Relaxed structures: Fd-3m HfW2(111) on Fd-3m ZrW2(111)

1 cell of HfW2(111) on 1 of ZrW2(111), with [01-1] along [10-1]; the film is strained by +0.6% and +0.6% in the plane and −0.3% along its normal. The learned potential PET-MAD placed the film on the substrate, for up to three pairs of terminations. DFT then relaxed up to 6 Å on each side of the interface, with the rest of the substrate held and the rest of the film rigid, and the same atoms of each slab alone.

The interface (6 Hf, 24 W and 6 Zr atoms), relaxed in r2SCAN+rVV10:
36
Lattice="5.3788 0 0 -2.6894 4.6582 0 0 0 38.4" pbc="T T F"
Zr 2.7 1.557 7.024
W 0.01 0.001 7.521
Zr 0.014 3.105 8.008
W 1.354 0.778 9.596
W 4.036 0.78 9.6
W 2.696 3.099 9.599
Zr 0.003 3.104 11.258
W 2.692 1.552 11.797
Zr 0 0 12.356
W 2.688 0.002 14.001
W 1.347 2.328 13.999
W 4.033 2.33 14.002
Zr -0.001 0.001 15.654
W 0 3.106 16.198
Zr 2.688 1.554 16.752
W -0.004 1.559 18.399
W -1.346 3.884 18.397
W 1.338 3.884 18.399
Hf 2.683 1.558 20.03
W 5.373 0.004 20.568
Hf -0.006 3.11 21.117
W 1.337 0.78 22.744
W 4.028 0.78 22.746
W 2.683 3.111 22.745
Hf -0.006 3.109 24.375
W 2.684 1.556 24.916
Hf 5.372 0.004 25.459
W 2.684 0.006 27.093
W 1.341 2.332 27.095
W 4.027 2.333 27.093
Hf 5.374 0.004 28.752
W -0.004 3.111 29.254
Hf 2.685 1.557 29.881
W 0.002 1.528 31.349
W -1.372 3.898 31.347
W 1.37 3.9 31.346

The strained slab of Fd-3m HfW2(111) alone (6 Hf and 12 W atoms), relaxed in r2SCAN+rVV10:
18
Lattice="5.3788 0 0 -2.6894 4.6582 0 0 0 25.6" pbc="T T F"
Hf 2.686 1.554 7.214
W 5.365 0.006 7.663
Hf -0.011 3.111 8.223
W 1.332 0.783 9.766
W 4.019 0.784 9.766
W 2.677 3.111 9.766
Hf -0.013 3.112 11.396
W 2.677 1.559 11.927
Hf 5.366 0.006 12.47
W 2.677 0.008 14.105
W 1.334 2.334 14.107
W 4.02 2.335 14.105
Hf 5.367 0.006 15.764
W -0.011 3.113 16.266
Hf 2.678 1.56 16.893
W -0.005 1.531 18.361
W -1.379 3.9 18.359
W 1.363 3.902 18.358

The interface (6 Hf, 24 W and 6 Zr atoms), relaxed in r2SCAN+rVV10:
36
Lattice="5.3788 0 0 -2.6894 4.6582 0 0 0 38.4" pbc="T T F"
W 1.327 0.755 7.045
W 4.061 0.757 7.048
W 2.691 3.127 7.047
Zr 0.003 3.102 8.513
W 2.693 1.551 9.149
Zr -2.688 4.655 9.673
W -1.342 2.329 11.329
W 1.347 2.329 11.33
W 0.002 4.655 11.328
Zr 0 0 12.985
W 0 3.107 13.533
Zr 2.687 1.553 14.08
W -0.001 1.554 15.73
W -1.346 3.885 15.732
W 1.343 3.884 15.73
Zr 2.685 1.554 17.377
W 5.376 0.003 17.931
Zr -0.006 3.107 18.477
W 1.339 0.779 20.13
W 4.031 0.779 20.131
W 2.683 3.11 20.131
Hf -0.007 3.111 21.765
W 2.683 1.558 22.309
Hf 5.37 0.006 22.852
W 2.679 0.006 24.488
W 1.335 2.335 24.49
W 4.025 2.335 24.488
Hf 5.367 0.005 26.122
W -0.01 3.112 26.672
Hf 2.679 1.562 27.208
W -0.01 1.562 28.842
W -1.354 3.891 28.84
W 1.334 3.891 28.84
Hf 2.68 1.57 30.438
W 5.37 0.01 30.941
Hf -0.014 3.116 31.355

The strained slab of Fd-3m HfW2(111) alone (6 Hf and 12 W atoms), relaxed in r2SCAN+rVV10:
18
Lattice="5.3788 0 0 -2.6894 4.6582 0 0 0 25.6" pbc="T T F"
W 1.3 0.756 7.232
W 2.681 3.153 7.232
W 4.066 0.76 7.259
Hf -0.011 3.112 8.71
W 2.671 1.563 9.318
Hf 5.372 0.003 9.859
W 2.679 0.003 11.489
W 1.329 2.338 11.487
W 4.026 2.336 11.489
Hf 5.367 0.005 13.122
W -0.01 3.112 13.672
Hf 2.679 1.562 14.209
W -0.01 1.562 15.843
W -1.354 3.891 15.841
W 1.334 3.891 15.84
Hf 2.68 1.57 17.438
W 5.37 0.01 17.942
Hf -0.014 3.116 18.355

The interface (6 Hf, 24 W and 6 Zr atoms), relaxed in r2SCAN+rVV10:
36
Lattice="5.3788 0 0 -2.6894 4.6582 0 0 0 38.4" pbc="T T F"
Zr 2.7 1.557 6.827
W 0.01 0.001 7.324
Zr 0.014 3.105 7.812
W 1.354 0.778 9.399
W 4.036 0.78 9.403
W 2.696 3.099 9.402
Zr 0.003 3.104 11.061
W 2.692 1.552 11.601
Zr 0 0 12.159
W 2.699 0.003 13.796
W -1.336 2.333 13.803
W 1.358 2.331 13.802
Zr 0.02 0.01 15.46
W 0.023 3.1 15.984
Zr 2.715 1.571 16.509
W -1.376 3.86 18.213
W 1.439 3.854 18.22
W 0.053 1.581 18.253
Hf 2.774 1.187 19.549
W 0.112 0.8 20.846
W -1.143 3.176 20.886
W 1.412 3.182 20.881
Hf 2.821 0.805 22.579
W 2.823 3.93 23.087
Hf 0.133 2.364 23.618
W 1.48 0.037 25.248
W 4.17 0.036 25.249
W 2.826 2.366 25.25
Hf 0.138 2.367 26.9
W 2.828 0.815 27.421
Hf 2.828 3.921 27.964
W 1.492 1.59 29.619
W 4.163 1.591 29.622
W 0.138 3.933 29.623
Hf 2.823 3.931 31.079
W 0.132 2.375 31.599

The strained slab of Fd-3m HfW2(111) alone (6 Hf and 12 W atoms), relaxed in r2SCAN+rVV10:
18
Lattice="5.3788 0 0 -2.6894 4.6582 0 0 0 25.6" pbc="T T F"
Hf 2.939 0.844 6.766
W 0.233 0.881 8.129
W -1.081 3.165 8.117
W 1.554 3.168 8.128
Hf 2.924 0.852 9.772
W 2.917 3.962 10.286
Hf 0.231 2.407 10.839
W 1.578 0.078 12.46
W 4.267 0.076 12.462
W 2.924 2.406 12.462
Hf 0.236 2.407 14.112
W 2.926 0.856 14.634
Hf 2.925 3.961 15.177
W 1.59 1.63 16.832
W 4.261 1.631 16.834
W 0.236 3.973 16.836
Hf 2.921 3.971 18.291
W 0.23 2.415 18.811
